Relaxed structures from a DFT study of the reaction Si-N + HF → Si-F + H-N of one molecule with one Si-N bond in amorphous Si3N4

They can include metastable forms, forms that only their symmetry keeps from distorting, and reference structures, such as a clean host or a free molecule. Many lattices were held, and may come from another functional. Learned potentials proposed many of the starting structures, and made any amorphous part.

A cell of the film with the gas or its products, at a minimum along the reaction's path (1 F, 1 H, 64 N and 48 Si atoms), relaxed in r2SCAN+rVV10:
114
Lattice="10.3632 -0.0408 -0.1365 -0.0434 10.8633 -0.0032 -0.1375 -0.0039 10.6154" pbc="T T T"
Si 5.563 2.156 0.223
N 7.369 10.561 0.198
N 10.063 4.331 0.416
N 7.26 5.437 0.436
N 4.598 6.339 0.403
N 2.205 7.405 0.354
Si 1.345 8.91 0.365
N 4.653 3.578 0.489
Si 2.901 3.814 0.472
N 1.808 2.378 0.628
Si 8.971 7.801 0.83
N 2.511 10.16 0.771
Si 5.603 5.066 0.94
N 9.127 1.785 0.985
N 10.225 8.99 1.077
Si 0.206 2.861 1.209
Si 8.746 5.05 1.287
Si 2.254 0.869 1.436
Si 3.214 6.571 1.455
N 6.311 1.753 1.792
N 2.513 4.989 1.772
N 7.528 8.183 1.768
Si 7.25 9.877 1.815
N 9.504 6.519 1.943
Si 7.932 2.22 2.251
N 0.933 0.467 2.427
N 3.594 1.381 2.372
N 8.112 3.908 2.403
N 5.621 10.124 2.561
N 5.546 5.185 2.71
Si -0.018 9.888 2.675
Si 5.214 0.914 2.816
N 0.629 3.116 2.929
N 3.732 7.366 2.892
N 8.632 10.24 2.878
Si 1.703 4.498 3.226
Si 6.985 4.599 3.448
Si 10.287 7.051 3.411
Si 7.51 7.572 3.416
Si 4.689 8.858 3.356
N 0.865 8.615 3.624
Si 0.786 1.59 3.704
Si 4.927 6.419 3.767
N 8.057 1.696 3.925
Si 3.413 2.16 3.933
N 5.91 7.847 3.981
N 3.048 3.853 4.145
N 0.873 5.742 4.14
N 7.633 5.995 4.069
Si 8.687 0.204 4.364
N 4.936 1.538 4.391
N 8.986 7.851 4.5
N 3.574 9.489 4.499
N -0.05 0.541 4.77
N 2.112 1.563 4.832
N 6.655 3.666 4.78
Si 2.036 8.688 4.88
Si 7.747 2.529 5.399
N 4.543 5.799 5.542
Si 3.423 4.324 5.734
Si 8.154 6.418 5.666
Si 1.242 0.557 5.88
Si 1.006 5.848 5.917
N 2.148 7.249 5.902
N 8.171 10.398 5.864
Si 5.882 4.582 6.03
Si 8.824 8.816 6.031
Si 5.197 1.781 6.054
N 9.696 5.74 6.241
Si 3.802 9.924 6.191
N 1.953 9.867 6.25
N 9.073 2.937 6.444
N 4.685 3.41 6.434
N 6.802 1.612 6.525
N 7.534 7.831 6.511
N 2.056 4.66 6.715
N 7.257 5.254 6.656
N 4.302 0.573 6.835
Si 3.631 7.124 6.807
N 4.657 8.527 6.795
Si 8.762 4.536 7.105
N 10.035 8.738 7.191
Si 7.595 0.304 7.33
N 0.629 0.78 7.429
Si 6.277 8.346 7.521
Si 9.887 1.987 7.728
Si 1.045 9.943 7.969
N 6.6 9.979 8.138
Si 3.578 1.012 8.35
Si 2.004 3.716 8.287
N 3.064 2.512 8.441
N 3.376 6.944 8.505
N 8.702 0.999 8.569
N 0.323 3.379 8.587
Si 9.945 7.79 8.695
N 2.658 10.442 8.667
N 8.561 4.843 8.759
N 6.162 7.179 8.774
N 0.474 6.318 8.894
F 6.021 4.784 8.953
H 6.907 3.023 9.202
Si 7.298 5.918 9.349
Si 10.149 4.74 9.366
N 0.68 9.044 9.399
Si 2.053 6.405 9.492
Si 4.699 7.322 9.628
N 2.24 4.713 9.715
Si 5.952 10.192 9.72
N 8.639 7.391 9.8
N 4.681 0.675 9.939
N 6.815 2.294 9.905
N 4.749 9.004 10.086
Si 3.477 10.139 10.107
Si 8.093 1.182 10.207

A cell of the film after the reaction (1 F, 1 H, 64 N and 48 Si atoms), relaxed in r2SCAN+rVV10:
114
Lattice="10.3632 -0.0408 -0.1365 -0.0434 10.8633 -0.0032 -0.1375 -0.0039 10.6154" pbc="T T T"
N 7.403 10.538 0.193
N 10.034 4.33 0.421
N 7.234 5.492 0.407
N 4.591 6.373 0.426
N 2.214 7.429 0.351
Si 1.38 8.949 0.36
Si 2.918 3.848 0.513
N 1.822 2.409 0.629
N 4.662 3.635 0.622
N 2.552 10.2 0.735
Si 9.011 7.869 0.904
Si 5.586 5.109 0.998
N 9.206 1.738 1.053
N 10.269 9.031 1.095
Si 0.219 2.867 1.227
Si 8.731 5.06 1.294
Si 2.284 0.896 1.428
Si 3.204 6.609 1.476
N 6.346 1.772 1.707
N 2.485 5.036 1.78
N 7.544 8.211 1.798
Si 7.247 9.914 1.831
N 9.512 6.535 1.942
Si 7.916 2.222 2.232
N 0.992 0.471 2.445
N 3.602 1.415 2.362
N 8.093 3.926 2.388
N 5.618 10.154 2.548
Si 5.247 0.984 2.732
N 5.553 5.243 2.745
Si 0.009 9.924 2.703
N 0.635 3.137 2.937
N 3.734 7.401 2.904
N 8.65 10.253 2.885
Si 1.697 4.518 3.237
Si 10.284 7.068 3.428
Si 7.508 7.591 3.444
Si 4.699 8.901 3.362
Si 6.984 4.611 3.456
N 0.866 8.625 3.638
Si 0.812 1.608 3.705
Si 4.916 6.46 3.798
N 8.075 1.717 3.927
Si 3.433 2.171 3.924
N 5.912 7.881 4.006
N 3.042 3.872 4.139
N 7.639 6.005 4.083
N 0.856 5.757 4.151
Si 8.701 0.222 4.365
N 4.964 1.556 4.351
N 8.987 7.861 4.51
N 3.58 9.496 4.515
N -0.032 0.557 4.763
N 2.131 1.586 4.84
N 6.653 3.665 4.772
Si 2.038 8.706 4.888
Si 7.744 2.529 5.4
N 4.522 5.807 5.551
Si 3.392 4.317 5.738
Si 8.137 6.4 5.688
Si 1.251 0.586 5.888
Si 0.985 5.867 5.922
N 2.133 7.265 5.911
N 8.185 10.386 5.858
Si 5.21 1.771 6.017
Si 5.858 4.568 6.008
Si 8.831 8.808 6.035
N 1.953 9.885 6.249
Si 3.808 9.917 6.203
N 9.678 5.741 6.263
N 4.663 3.399 6.398
N 6.809 1.595 6.52
N 9.04 2.949 6.479
N 7.55 7.811 6.544
N 2.029 4.69 6.717
N 7.219 5.228 6.67
N 4.348 0.552 6.806
Si 3.616 7.108 6.808
N 4.657 8.501 6.804
Si 8.738 4.548 7.142
N 10.052 8.723 7.187
Si 7.605 0.281 7.328
N 0.57 0.757 7.418
Si 6.265 8.313 7.517
Si 9.859 1.979 7.742
Si 1.057 9.964 7.958
N 6.63 9.93 8.137
N 2.761 2.363 8.195
Si 3.583 1.012 8.287
Si 1.931 3.717 8.267
N 3.377 6.94 8.513
N 8.698 0.962 8.587
N 0.231 3.436 8.585
N 2.693 10.415 8.624
Si 9.997 7.827 8.691
N 8.496 4.983 8.781
N 6.143 7.06 8.769
F 5.125 3.035 8.941
N 0.466 6.328 8.95
H 7.192 2.872 9.12
Si 10.088 4.765 9.387
N 0.689 9.085 9.405
Si 7.505 6.23 9.483
Si 2.067 6.383 9.51
Si 4.688 7.329 9.645
N 2.285 4.684 9.698
Si 5.982 10.213 9.707
N 4.727 0.703 9.832
N 8.67 7.511 9.844
N 7.083 2.423 10.022
N 4.784 9.015 10.067
Si 3.518 10.168 10.066
Si 8.173 1.146 10.273
Si 5.454 2.362 10.47

A cell of the film with the gas or its products, at a minimum along the reaction's path (1 F, 1 H, 64 N and 48 Si atoms), relaxed in r2SCAN+rVV10:
114
Lattice="10.575 -0.0639 0.2611 -0.0641 10.5987 0.2634 0.2628 0.2641 11.0132" pbc="T T T"
N 5.794 4.874 0.335
N 2.041 1.369 0.427
Si 6.72 3.393 0.382
Si 6.744 6.411 0.396
Si 9.261 5.044 0.465
F 9.153 8.314 0.616
N 1.369 6.9 0.719
Si 4.167 4.928 0.94
N 8.313 3.735 1
Si 2.792 7.759 1.182
Si 5.834 0.818 1.526
N 4.037 6.554 1.699
Si 2.901 2.034 1.824
N 6.439 2.383 1.785
N 7.338 10.536 1.828
N 10.285 10.435 1.926
N 3.535 3.68 1.974
N 9.544 5.733 2.022
N 6.867 6.571 2.11
N 4.955 8.895 2.094
N 4.166 0.806 2.218
Si 0.445 6.554 2.191
N 2.303 9.095 2.246
Si 8.818 0.092 2.516
Si 7.97 2.917 2.51
Si 5.355 7.265 2.629
Si 0.732 9.568 2.756
Si 3.733 9.778 2.934
N 1.614 2.549 3.016
Si 8.101 5.729 3.003
N 9.104 1.729 3.128
Si 2.422 4.12 3.207
N 1.492 5.645 3.236
N 10.586 7.964 3.225
Si 0.201 1.795 3.683
N 7.594 4.16 3.665
N 8.386 9.503 3.986
N 0.571 10.674 4.153
N 5.365 7.187 4.332
N 8.347 6.71 4.364
Si 9.336 8.1 4.355
N 3.749 9.356 4.569
N 3.113 4.575 4.734
Si 1.898 5.781 4.952
Si 6.786 3.9 5.201
Si 6.88 6.917 5.225
N 6.236 0.235 5.337
Si 4.071 7.808 5.329
N 5.279 3.006 5.481
Si 7.608 9.897 5.493
N 10.469 2.341 5.566
N 0.647 5.033 5.813
N 10.147 8.465 5.843
Si 4.639 10.025 5.847
N 6.445 5.421 5.925
N 2.639 7.043 5.887
N 8.968 0.177 5.964
Si 3.794 3.721 6.05
Si 10.564 10.157 5.994
N 7.757 2.917 6.249
N 7.295 8.299 6.184
N 4.009 0.728 6.317
Si 5.545 1.531 6.339
Si 0.832 3.411 6.35
Si 9.036 1.825 6.351
N 2.406 2.735 6.555
N 1.03 0.235 6.849
N 4.727 8.542 6.756
Si 2.581 1.092 7.128
Si 9.677 7.793 7.348
N 4.298 4.6 7.536
Si 5.851 5.33 7.532
Si 10.378 5.456 7.488
N 8.83 6.27 7.522
N 0.47 7.017 7.6
Si 2.103 7.334 7.594
Si 6.238 8.376 7.604
N 5.988 1.827 7.98
Si 7.374 2.85 8.008
N 8.772 1.59 8.102
N 10.53 3.834 8.13
N 7.049 4.46 8.433
N 6.264 6.811 8.375
N 2.104 8.848 8.388
N 9.61 9.139 8.417
N 6.771 9.703 8.422
Si 0.619 9.767 8.485
Si 8.294 10.251 8.623
N 3.11 0.778 8.828
Si 7.775 5.973 8.815
N 2.458 6.176 8.757
Si 3.338 4.734 8.976
N 2.288 3.359 9.218
Si 0.627 3.599 9.444
Si 5.819 1.648 9.68
Si 2.665 9.782 9.7
Si 8.91 1.681 9.854
Si 3.153 2.097 9.979
N 7.381 2.513 10.076
N 0.966 10.165 10.178
N 8.597 10.623 10.301
N 10.443 2.13 10.442
N 4.683 2.614 10.401
N 0.432 5.037 10.418
Si 1.886 6.042 10.432
N 8.376 6.192 10.441
N 3.409 5.248 10.644
N 5.952 0.27 10.838
N 3.678 8.923 10.788
Si 0.765 0.912 11.036
N 6.668 8.387 11.02
H 10.173 9.055 11.23
Si 5.23 9.267 11.351
Si 7.544 9.9 11.367

A cell of the film after the reaction (1 F, 1 H, 64 N and 48 Si atoms), relaxed in r2SCAN+rVV10:
114
Lattice="10.575 -0.0639 0.2611 -0.0641 10.5987 0.2634 0.2628 0.2641 11.0132" pbc="T T T"
Si 0.554 0.652 0.037
N 5.778 4.852 0.326
N 2.081 1.38 0.429
Si 6.703 3.373 0.375
Si 6.712 6.377 0.402
Si 9.252 5.045 0.465
Si 7.494 9.326 0.557
N 1.371 6.898 0.717
Si 4.156 4.917 0.95
N 8.299 3.735 0.993
F 8.73 8.383 1.007
Si 2.801 7.763 1.162
Si 5.846 0.784 1.488
N 4.027 6.546 1.7
Si 2.923 2.026 1.847
N 6.446 2.355 1.768
N 7.33 10.502 1.834
N 10.301 10.445 1.923
N 3.55 3.67 1.996
N 9.544 5.73 2.021
N 6.84 6.532 2.117
N 4.964 8.894 2.083
N 4.179 0.804 2.233
Si 0.45 6.55 2.187
N 2.308 9.095 2.235
Si 8.821 0.093 2.519
Si 7.962 2.91 2.505
Si 5.343 7.255 2.625
Si 0.735 9.558 2.746
Si 3.741 9.774 2.925
N 1.618 2.539 3.024
Si 8.099 5.721 3.002
N 0.023 8.018 2.976
N 9.101 1.725 3.133
Si 2.425 4.113 3.215
N 1.488 5.633 3.242
Si 0.204 1.784 3.684
N 7.606 4.147 3.673
N 8.414 9.508 4.002
N 0.561 10.662 4.154
N 5.361 7.176 4.333
N 8.346 6.71 4.359
Si 9.348 8.09 4.364
N 3.751 9.345 4.562
N 3.118 4.571 4.74
Si 1.901 5.774 4.957
Si 6.809 3.895 5.216
Si 6.878 6.912 5.221
N 6.249 0.232 5.327
Si 4.073 7.803 5.329
N 5.299 3.008 5.484
Si 7.611 9.883 5.492
N 10.471 2.316 5.578
N 0.651 5.021 5.823
Si 4.648 10.022 5.83
N 6.463 5.416 5.935
N 2.645 7.035 5.893
N 10.156 8.452 5.861
N 8.961 0.141 6.035
Si 10.583 10.142 5.999
Si 3.808 3.721 6.052
N 7.292 8.292 6.179
N 4.02 0.73 6.289
Si 5.556 1.526 6.329
N 7.783 2.916 6.284
Si 9.045 1.811 6.377
Si 0.838 3.398 6.353
N 2.417 2.733 6.553
N 1.061 0.228 6.835
N 4.732 8.546 6.753
Si 2.609 1.094 7.122
Si 9.709 7.782 7.374
N 4.306 4.591 7.541
Si 5.856 5.324 7.538
Si 10.384 5.442 7.5
N 8.843 6.272 7.542
N 0.494 6.996 7.62
Si 2.128 7.319 7.605
Si 6.241 8.373 7.604
N 5.999 1.81 7.969
Si 7.369 2.843 8.038
N 8.779 1.526 8.141
N 10.515 3.809 8.131
N 6.266 6.808 8.374
N 2.141 8.842 8.386
N 9.651 9.139 8.441
N 6.79 9.696 8.422
N 7.052 4.458 8.451
Si 0.673 9.768 8.473
Si 8.315 10.251 8.517
N 3.191 0.788 8.811
Si 7.775 5.976 8.825
N 2.487 6.163 8.768
Si 3.352 4.707 8.998
N 2.27 3.344 9.21
Si 0.615 3.588 9.448
Si 5.781 1.629 9.666
Si 2.709 9.798 9.689
Si 8.908 1.668 9.888
Si 3.173 2.111 9.97
N 7.387 2.479 10.062
N 1.023 10.25 10.123
N 4.694 2.703 10.327
N 0.42 5.032 10.409
Si 1.882 6.035 10.435
N 8.653 10.518 10.354
N 10.436 2.113 10.468
N 8.367 6.202 10.452
H 9.59 10.094 10.486
N 3.382 5.216 10.67
N 5.874 0.321 10.828
N 3.698 8.925 10.78
N 6.632 8.346 11.013
Si 5.26 9.312 11.328

A cell of the film with the gas or its products, at a minimum along the reaction's path (1 F, 1 H, 64 N and 48 Si atoms), relaxed in r2SCAN+rVV10:
114
Lattice="10.3632 -0.0408 -0.1365 -0.0434 10.8633 -0.0032 -0.1375 -0.0039 10.6154" pbc="T T T"
Si 5.637 2.209 0.153
N 7.381 10.566 0.196
N 10.054 4.343 0.414
N 7.25 5.478 0.39
N 4.598 6.354 0.415
N 2.208 7.4 0.367
Si 1.382 8.925 0.355
N 4.675 3.617 0.46
Si 2.913 3.83 0.489
N 1.829 2.423 0.657
N 2.555 10.156 0.779
Si 5.601 5.085 0.946
Si 9.013 7.853 0.889
N 9.082 1.836 0.993
N 10.268 9.007 1.079
Si 0.195 2.857 1.204
Si 8.739 5.053 1.285
Si 2.259 0.885 1.41
Si 3.213 6.581 1.472
N 6.3 1.795 1.794
N 2.519 5.005 1.788
N 7.542 8.201 1.78
Si 7.252 9.904 1.805
N 9.503 6.527 1.947
Si 7.915 2.246 2.25
N 0.946 0.487 2.417
N 3.588 1.392 2.369
N 8.085 3.942 2.397
N 5.624 10.143 2.56
N 5.542 5.21 2.709
Si -0.001 9.917 2.678
Si 5.212 0.941 2.798
N 0.61 3.131 2.933
N 3.733 7.388 2.898
N 8.641 10.249 2.869
Si 1.695 4.5 3.229
Si 7.508 7.587 3.43
Si 4.692 8.884 3.359
Si 6.969 4.614 3.453
Si -0.074 7.101 3.56
N 0.865 8.624 3.633
Si 0.785 1.602 3.695
Si 4.922 6.441 3.773
N 8.069 1.712 3.925
Si 3.408 2.159 3.928
N 5.91 7.867 3.99
N 3.038 3.853 4.148
N 0.864 5.747 4.147
N 7.61 6.006 4.086
Si 8.687 0.21 4.354
N 4.929 1.541 4.39
N 8.984 7.852 4.505
N 3.58 9.489 4.518
N -0.046 0.533 4.754
N 2.107 1.57 4.831
N 6.64 3.66 4.768
Si 2.039 8.69 4.886
Si 7.733 2.526 5.398
N 4.528 5.798 5.536
Si 3.404 4.316 5.738
Si 8.136 6.403 5.681
Si 1.239 0.558 5.869
Si 0.986 5.843 5.924
N 2.132 7.249 5.914
N 8.167 10.386 5.85
Si 5.862 4.572 6.008
Si 8.822 8.811 6.029
Si 5.195 1.775 6.051
N 9.674 5.73 6.248
Si 3.807 9.922 6.211
N 1.957 9.87 6.256
N 4.674 3.409 6.44
N 6.801 1.586 6.508
N 9.035 2.953 6.469
N 7.545 7.813 6.538
N 2.04 4.661 6.722
N 7.216 5.236 6.67
N 4.313 0.569 6.843
Si 3.618 7.108 6.808
N 4.656 8.503 6.807
Si 8.72 4.548 7.139
N 10.033 8.753 7.19
Si 7.583 0.281 7.32
N 0.621 0.787 7.41
Si 6.267 8.312 7.523
Si 9.876 1.999 7.709
Si 1.091 9.951 7.964
N 6.615 9.936 8.141
Si 1.983 3.717 8.3
Si 3.601 1.02 8.363
N 3.03 2.503 8.425
N 3.389 6.921 8.51
N 8.725 0.944 8.575
N 0.286 3.398 8.585
Si 10.012 7.795 8.662
N 2.684 10.442 8.657
N 8.538 4.973 8.772
N 6.157 7.047 8.765
N 0.477 6.306 8.897
H 9.835 0.36 9.352
Si 10.134 4.747 9.372
N 0.788 8.966 9.358
Si 7.529 6.204 9.463
Si 2.056 6.405 9.505
Si 4.699 7.313 9.638
N 2.234 4.713 9.726
Si 5.967 10.221 9.719
N 6.79 2.367 9.778
N 8.689 7.495 9.828
N 4.686 0.677 9.921
F 0.252 0.492 10.148
N 4.779 8.996 10.057
Si 3.502 10.138 10.1
Si 7.98 1.309 10.202

A cell of the film with the gas or its products, at a minimum along the reaction's path (1 F, 1 H, 64 N and 48 Si atoms), relaxed in r2SCAN+rVV10:
114
Lattice="10.3632 -0.0408 -0.1365 -0.0434 10.8633 -0.0032 -0.1375 -0.0039 10.6154" pbc="T T T"
Si 5.659 2.189 0.156
N 7.378 10.537 0.191
N 4.681 3.6 0.449
N 10.043 4.339 0.414
N 7.24 5.476 0.385
N 4.583 6.335 0.407
N 2.195 7.395 0.365
Si 1.364 8.919 0.366
Si 2.928 3.831 0.466
N 1.811 2.395 0.629
N 2.555 10.142 0.787
Si 5.597 5.074 0.941
Si 8.995 7.852 0.89
N 9.101 1.799 0.988
N 10.253 9.008 1.09
Si 0.16 2.867 1.233
Si 8.722 5.052 1.28
Si 2.271 0.84 1.461
Si 3.204 6.571 1.465
N 6.293 1.772 1.801
N 2.514 4.984 1.776
N 7.525 8.188 1.784
Si 7.235 9.891 1.801
N 9.492 6.522 1.942
Si 7.912 2.222 2.234
N 0.941 0.468 2.428
N 3.584 1.403 2.372
N 8.077 3.923 2.383
N 5.604 10.13 2.562
N 5.535 5.196 2.702
Si -0.022 9.905 2.698
Si 5.205 0.93 2.807
N 0.62 3.119 2.93
N 3.722 7.37 2.895
N 8.621 10.238 2.868
Si 1.694 4.497 3.227
Si 6.962 4.597 3.446
Si 10.274 7.05 3.423
Si 7.496 7.574 3.433
Si 4.678 8.869 3.363
N 0.853 8.609 3.637
Si 0.769 1.588 3.701
Si 4.913 6.424 3.77
N 8.073 1.708 3.917
Si 3.394 2.156 3.936
N 5.896 7.851 3.991
N 3.032 3.85 4.147
N 0.853 5.734 4.141
N 7.604 5.99 4.081
Si 8.667 0.197 4.354
N 4.908 1.532 4.391
N 8.972 7.839 4.506
N 3.564 9.476 4.517
N -0.057 0.501 4.74
N 2.09 1.566 4.83
N 6.622 3.645 4.759
Si 2.022 8.678 4.894
Si 7.724 2.516 5.394
N 4.518 5.785 5.534
Si 3.395 4.312 5.739
Si 8.126 6.388 5.68
N 8.142 10.372 5.841
Si 1.227 0.537 5.861
Si 0.971 5.83 5.92
N 2.119 7.231 5.912
Si 5.178 1.766 6.049
Si 5.852 4.556 6.004
Si 8.807 8.804 6.033
N 9.663 5.714 6.245
Si 3.785 9.912 6.214
N 1.943 9.856 6.258
N 4.656 3.398 6.447
N 6.778 1.571 6.481
N 9.028 2.936 6.463
N 7.533 7.797 6.537
N 2.025 4.644 6.717
N 7.206 5.218 6.664
N 4.287 0.566 6.839
Si 3.603 7.1 6.807
N 4.639 8.492 6.802
Si 8.711 4.524 7.134
N 10.02 8.749 7.193
Si 7.563 0.28 7.317
N 0.614 0.782 7.39
Si 6.253 8.302 7.516
Si 9.839 1.949 7.733
Si 1.047 9.98 7.987
N 6.587 9.924 8.128
Si 1.959 3.704 8.287
Si 3.593 1.004 8.366
N 8.655 0.944 8.518
N 2.992 2.479 8.471
N 3.373 6.915 8.508
N 0.264 3.38 8.588
Si 9.991 7.81 8.672
N 2.676 10.425 8.66
N 8.525 4.969 8.766
N 6.142 7.034 8.757
N 0.46 6.315 8.903
Si 10.117 4.743 9.366
N 0.735 9.008 9.386
Si 7.517 6.2 9.457
Si 2.041 6.4 9.502
Si 4.688 7.302 9.634
N 2.22 4.705 9.713
Si 5.966 10.202 9.713
N 6.833 2.357 9.825
N 8.67 7.492 9.831
N 4.688 0.665 9.916
F 0.504 0.8 9.966
N 4.772 8.98 10.062
Si 3.501 10.124 10.099
Si 8.028 1.253 10.156
H 1.127 1.602 10.192

A cell of the film after the reaction (1 F, 1 H, 64 N and 48 Si atoms), relaxed in r2SCAN+rVV10:
114
Lattice="10.3632 -0.0408 -0.1365 -0.0434 10.8633 -0.0032 -0.1375 -0.0039 10.6154" pbc="T T T"
Si 5.814 2.195 0.119
N 7.451 10.479 0.216
N 4.766 3.599 0.39
N 10.059 4.344 0.43
N 7.266 5.487 0.395
N 4.61 6.352 0.411
N 2.226 7.406 0.364
Si 1.401 8.93 0.367
Si 2.959 3.793 0.46
N 1.813 2.406 0.648
N 2.561 10.178 0.772
Si 5.621 5.084 0.937
Si 9.021 7.855 0.91
N 10.296 8.989 1.102
N 9.12 1.872 1.187
Si 0.203 2.877 1.264
Si 8.744 5.058 1.3
Si 2.259 0.891 1.427
Si 3.231 6.574 1.467
N 6.329 1.793 1.802
N 2.563 4.983 1.774
N 7.551 8.183 1.817
Si 7.264 9.883 1.828
N 9.516 6.526 1.96
Si 7.912 2.286 2.305
N 3.595 1.419 2.356
N 8.076 3.981 2.433
N 0.976 0.472 2.465
N 5.624 10.151 2.56
N 5.533 5.227 2.704
Si 0.013 9.911 2.687
Si 5.217 0.957 2.783
N 3.731 7.396 2.895
N 8.664 10.248 2.873
N 0.657 3.149 2.966
Si 1.732 4.514 3.231
Si 4.688 8.896 3.361
Si 6.947 4.641 3.466
Si 7.505 7.593 3.462
Si -0.067 7.103 3.571
Si 0.787 1.612 3.72
N 0.865 8.628 3.658
Si 4.92 6.455 3.776
Si 3.406 2.173 3.917
N 8.05 1.724 3.954
N 5.901 7.884 4.004
N 0.885 5.754 4.15
N 7.581 6.021 4.122
N 3.064 3.868 4.154
Si 8.683 0.222 4.341
N 4.921 1.552 4.375
N 8.993 7.842 4.52
N 3.574 9.496 4.523
N -0.063 0.581 4.808
N 2.121 1.579 4.841
N 6.612 3.679 4.771
Si 2.038 8.693 4.904
Si 7.71 2.551 5.399
N 4.522 5.813 5.551
Si 3.401 4.33 5.745
Si 8.137 6.398 5.702
N 8.073 10.338 5.763
Si 1.259 0.572 5.885
Si 0.986 5.843 5.929
N 2.126 7.254 5.933
Si 5.156 1.802 6.028
Si 5.854 4.586 6.022
Si 8.81 8.81 6.024
Si 3.812 9.927 6.213
N 9.677 5.729 6.255
N 1.964 9.874 6.274
N 6.752 1.618 6.483
N 9.018 2.972 6.461
N 4.66 3.425 6.456
N 7.553 7.8 6.56
N 2.033 4.655 6.727
N 7.215 5.228 6.69
N 4.304 0.584 6.834
Si 3.617 7.111 6.815
N 4.654 8.504 6.807
Si 7.456 0.253 7.181
Si 8.725 4.554 7.159
N 10.009 8.811 7.211
N 0.692 0.823 7.443
Si 6.262 8.297 7.526
Si 9.878 2.003 7.648
Si 1.128 9.981 7.984
N 6.595 9.925 8.114
N 8.675 0.836 8.299
Si 1.977 3.706 8.303
H 9.252 -0.001 8.43
Si 3.635 1.033 8.375
N 3.047 2.513 8.467
N 3.397 6.931 8.519
N 0.269 3.394 8.578
Si 10.011 7.833 8.68
N 2.721 10.454 8.679
N 8.552 4.994 8.785
N 6.162 7.048 8.773
N 0.483 6.338 8.908
Si 10.147 4.755 9.388
N 0.767 9.035 9.384
Si 7.542 6.22 9.475
Si 2.067 6.405 9.508
N 2.222 4.707 9.727
Si 4.71 7.33 9.65
Si 6.025 10.239 9.721
N 7.06 2.193 9.845
N 8.693 7.515 9.845
N 4.759 0.694 9.906
N 4.816 9.012 10.077
Si 3.55 10.16 10.119
F 9.901 0.495 10.187
Si 8.297 1.117 10.323

A cell of the film after the reaction (1 F, 1 H, 64 N and 48 Si atoms), relaxed in r2SCAN+rVV10:
114
Lattice="10.3632 -0.0408 -0.1365 -0.0434 10.8633 -0.0032 -0.1375 -0.0039 10.6154" pbc="T T T"
Si 5.685 2.19 0.211
N 7.423 10.53 0.22
N 4.719 3.623 0.425
N 10.044 4.364 0.432
N 7.248 5.5 0.394
N 4.595 6.373 0.421
N 2.209 7.421 0.381
Si 1.383 8.944 0.383
Si 2.919 3.827 0.476
N 1.801 2.425 0.654
N 2.547 10.192 0.79
Si 9.01 7.867 0.92
Si 5.606 5.112 0.954
N 9.115 1.878 1.131
N 10.284 8.994 1.129
Si 0.192 2.894 1.261
Si 8.731 5.075 1.303
Si 2.243 0.906 1.437
Si 3.214 6.594 1.48
N 6.313 1.783 1.812
N 2.538 5.006 1.79
N 7.538 8.209 1.815
Si 7.254 9.91 1.837
N 9.497 6.539 1.973
Si 7.915 2.283 2.282
N 3.584 1.433 2.367
N 8.058 3.981 2.417
N 0.96 0.494 2.471
N 5.611 10.159 2.572
N 5.528 5.245 2.714
Si -0.002 9.931 2.708
Si 5.2 0.956 2.813
N 3.72 7.411 2.907
N 8.644 10.267 2.893
N 0.637 3.167 2.968
Si 1.711 4.533 3.246
Si 10.28 7.084 3.448
Si 4.673 8.907 3.379
Si 6.949 4.655 3.467
Si 7.494 7.615 3.465
Si 0.778 1.632 3.728
N 0.85 8.649 3.677
Si 4.908 6.47 3.788
N 8.043 1.741 3.943
Si 3.393 2.192 3.932
N 5.891 7.896 4.014
N 7.589 6.038 4.115
N 3.05 3.889 4.164
N 0.87 5.776 4.163
Si 8.674 0.245 4.368
N 4.908 1.568 4.39
N 8.972 7.873 4.535
N 3.562 9.517 4.538
N 10.297 0.552 4.666
N 6.606 3.695 4.769
N 2.106 1.604 4.857
Si 2.019 8.725 4.926
Si 7.711 2.57 5.4
N 4.515 5.833 5.554
Si 8.129 6.44 5.702
Si 3.395 4.351 5.757
N 8.116 10.405 5.833
Si 1.234 0.599 5.905
Si 0.981 5.874 5.94
N 2.12 7.28 5.943
Si 5.162 1.815 6.043
Si 5.852 4.609 6.015
Si 8.803 8.852 6.053
Si 3.791 9.956 6.228
N 9.671 5.775 6.267
N 1.946 9.905 6.291
N 9.035 3.001 6.434
N 6.757 1.637 6.49
N 4.661 3.446 6.461
N 7.536 7.84 6.565
N 2.027 4.685 6.735
N 7.211 5.258 6.682
Si 3.607 7.142 6.829
N 4.641 8.539 6.828
N 4.288 0.611 6.85
Si 8.731 4.576 7.135
N 10.011 8.81 7.223
Si 7.543 0.331 7.294
N 0.636 0.837 7.455
Si 6.256 8.349 7.539
Si 9.827 2.009 7.705
Si 1.057 10.017 8.01
N 6.597 9.973 8.141
Si 1.959 3.737 8.308
Si 3.591 1.063 8.373
N 8.582 1.077 8.432
N 3.042 2.553 8.472
N 3.38 6.951 8.53
N 0.259 3.42 8.583
Si 10.002 7.846 8.69
N 2.676 10.499 8.698
N 8.516 4.981 8.782
N 6.149 7.082 8.781
N 0.46 6.344 8.92
H 7.059 2.789 9.12
Si 10.122 4.767 9.387
N 0.773 9.025 9.397
Si 7.525 6.241 9.474
Si 2.044 6.428 9.52
N 2.214 4.734 9.736
Si 4.692 7.348 9.655
Si 6.001 10.24 9.736
N 4.736 0.719 9.934
N 8.683 7.522 9.855
N 6.998 2.274 9.991
N 4.785 9.034 10.08
Si 3.516 10.184 10.123
F 9.947 0.368 10.224
Si 8.389 1.05 10.248
